Relaxed surfaces of Co (P63/mmc)

Miller indices refer to the conventional cell with roughly a = 2.5 Å, c = 4.1 Å. A slab's termination, or an adsorbate's site, needn't be the most stable one. Unless it was free, the lattice is the bulk crystal's, which may come from another functional.

A (0001) slab with H added as an adsorbate (Co42H, net moment 70.8 μB), relaxed in RPBE with the first 21 atoms held:
43
Lattice="-1.2585 6.5395 0 -6.2926 2.1798 0 0 0 24.2006" pbc="T T F"
Co -1.259 0.727 5.802
Co -5.034 2.906 5.802
Co -2.517 2.906 5.802
Co -6.293 5.086 5.802
Co -3.776 5.086 5.802
Co -1.259 5.086 5.802
Co -5.034 7.266 5.802
Co -2.517 1.453 7.768
Co -6.293 3.633 7.768
Co -3.776 3.633 7.768
Co -1.259 3.633 7.768
Co -5.034 5.813 7.768
Co -2.517 5.813 7.768
Co -6.293 7.993 7.768
Co -1.259 0.727 9.849
Co -5.034 2.906 9.849
Co -2.517 2.906 9.849
Co -6.293 5.086 9.849
Co -3.776 5.086 9.849
Co -1.259 5.086 9.849
Co -5.034 7.266 9.849
Co -2.518 1.453 11.853
Co -6.292 3.634 11.857
Co -3.776 3.634 11.853
Co -1.257 3.633 11.853
Co -5.034 5.813 11.853
Co -2.518 5.813 11.857
Co -6.292 7.992 11.857
Co -1.26 0.727 13.938
Co -5.033 2.908 13.938
Co -2.517 2.906 13.925
Co -6.291 5.08 13.933
Co -3.771 5.091 13.933
Co -1.257 5.085 13.938
Co -5.04 7.268 13.933
Co -2.53 1.459 15.89
Co -6.287 3.639 15.926
Co -3.764 3.642 15.89
Co -1.257 3.619 15.89
Co -5.034 5.813 15.888
Co -2.525 5.815 15.926
Co -6.29 7.985 15.926
H 0 0 16.897

A (0001) slab with H added as an adsorbate (Co42H, net moment 70.8 μB), relaxed in RPBE with the first 21 atoms held:
43
Lattice="-1.2585 6.5395 0 -6.2926 2.1798 0 0 0 24.2006" pbc="T T F"
Co -1.259 0.727 5.802
Co -5.034 2.906 5.802
Co -2.517 2.906 5.802
Co -6.293 5.086 5.802
Co -3.776 5.086 5.802
Co -1.259 5.086 5.802
Co -5.034 7.266 5.802
Co -2.517 1.453 7.768
Co -6.293 3.633 7.768
Co -3.776 3.633 7.768
Co -1.259 3.633 7.768
Co -5.034 5.813 7.768
Co -2.517 5.813 7.768
Co -6.293 7.993 7.768
Co -1.259 0.727 9.849
Co -5.034 2.906 9.849
Co -2.517 2.906 9.849
Co -6.293 5.086 9.849
Co -3.776 5.086 9.849
Co -1.259 5.086 9.849
Co -5.034 7.266 9.849
Co -3.776 3.633 11.849
Co -2.518 1.454 11.854
Co -6.292 3.633 11.854
Co -1.258 3.633 11.853
Co -5.034 5.813 11.853
Co -2.517 5.812 11.854
Co -6.293 7.993 11.853
Co -1.259 0.727 13.928
Co -5.036 2.91 13.926
Co -2.519 2.903 13.926
Co -6.288 5.086 13.927
Co -3.771 5.086 13.926
Co -1.261 5.083 13.927
Co -5.036 7.27 13.927
Co -2.516 1.458 15.92
Co -6.289 3.63 15.92
Co -3.776 3.633 15.874
Co -1.262 3.646 15.884
Co -5.043 5.803 15.884
Co -2.521 5.812 15.92
Co -6.28 7.989 15.884
H -1.259 0.727 16.914

A (0001) slab with S added as an adsorbate (Co42S, net moment 70.6 μB), relaxed in RPBE with the first 21 atoms held:
43
Lattice="-1.2585 6.5395 0 -6.2926 2.1798 0 0 0 24.2006" pbc="T T F"
Co -1.259 0.727 5.802
Co -5.034 2.906 5.802
Co -2.517 2.906 5.802
Co -6.293 5.086 5.802
Co -3.776 5.086 5.802
Co -1.259 5.086 5.802
Co -5.034 7.266 5.802
Co -2.517 1.453 7.768
Co -6.293 3.633 7.768
Co -3.776 3.633 7.768
Co -1.259 3.633 7.768
Co -5.034 5.813 7.768
Co -2.517 5.813 7.768
Co -6.293 7.993 7.768
Co -1.259 0.727 9.849
Co -5.034 2.906 9.849
Co -2.517 2.906 9.849
Co -6.293 5.086 9.849
Co -3.776 5.086 9.849
Co -1.259 5.086 9.849
Co -5.034 7.266 9.849
Co -2.513 1.451 11.857
Co -6.293 3.634 11.858
Co -3.78 3.631 11.857
Co -1.259 3.638 11.857
Co -5.034 5.813 11.851
Co -2.517 5.812 11.858
Co -6.291 7.993 11.858
Co -2.517 2.906 13.905
Co -6.29 5.079 13.911
Co -3.77 5.092 13.911
Co -5.042 7.267 13.911
Co -1.252 0.722 13.954
Co -5.041 2.903 13.954
Co -1.258 5.094 13.954
Co -2.533 1.461 15.874
Co -3.761 3.643 15.874
Co -1.257 3.615 15.874
Co -5.034 5.813 15.867
Co -6.286 3.669 15.969
Co -2.551 5.801 15.969
Co -6.265 7.969 15.969
S 0 0 17.598

A (0001) slab with S added as an adsorbate (Co42S, net moment 70.7 μB), relaxed in RPBE with the first 21 atoms held:
43
Lattice="-1.2585 6.5395 0 -6.2926 2.1798 0 0 0 24.2006" pbc="T T F"
Co -1.259 0.727 5.802
Co -5.034 2.906 5.802
Co -2.517 2.906 5.802
Co -6.293 5.086 5.802
Co -3.776 5.086 5.802
Co -1.259 5.086 5.802
Co -5.034 7.266 5.802
Co -2.517 1.453 7.768
Co -6.293 3.633 7.768
Co -3.776 3.633 7.768
Co -1.259 3.633 7.768
Co -5.034 5.813 7.768
Co -2.517 5.813 7.768
Co -6.293 7.993 7.768
Co -1.259 0.727 9.849
Co -5.034 2.906 9.849
Co -2.517 2.906 9.849
Co -6.293 5.086 9.849
Co -3.776 5.086 9.849
Co -1.259 5.086 9.849
Co -5.034 7.266 9.849
Co -3.776 3.633 11.844
Co -2.516 1.45 11.86
Co -6.295 3.634 11.86
Co -1.259 3.632 11.855
Co -5.033 5.813 11.855
Co -2.515 5.815 11.86
Co -6.294 7.993 11.855
Co -5.04 2.907 13.918
Co -2.514 2.902 13.918
Co -6.292 5.084 13.927
Co -3.773 5.091 13.918
Co -1.261 5.087 13.927
Co -5.032 7.268 13.927
Co -1.259 0.727 13.965
Co -3.776 3.633 15.862
Co -1.258 3.645 15.878
Co -5.045 5.807 15.878
Co -6.282 7.987 15.878
Co -2.566 1.489 15.96
Co -6.237 3.658 15.96
Co -2.523 5.752 15.96
S -1.259 0.727 17.565
